Relaxed crystal structures

MgZnSn2As2P2 (C2), relaxed in r2SCAN:
{"group": "I2", "cell": {"a": 5.884, "b": 11.691, "c": 5.827, "beta": 89.57}, "sites": [["Zn", "2a", 0, 0.117, 0], ["Mg", "2b", 0.5, 0.3841, 0], ["Sn", "2a", 0, 0.6247, 0], ["Sn", "2b", 0.5, 0.8774, 0], ["As", "4c", 0.7586, 0.2464, 0.7686], ["P", "4c", 0.7543, 0.0042, 0.2399]]}
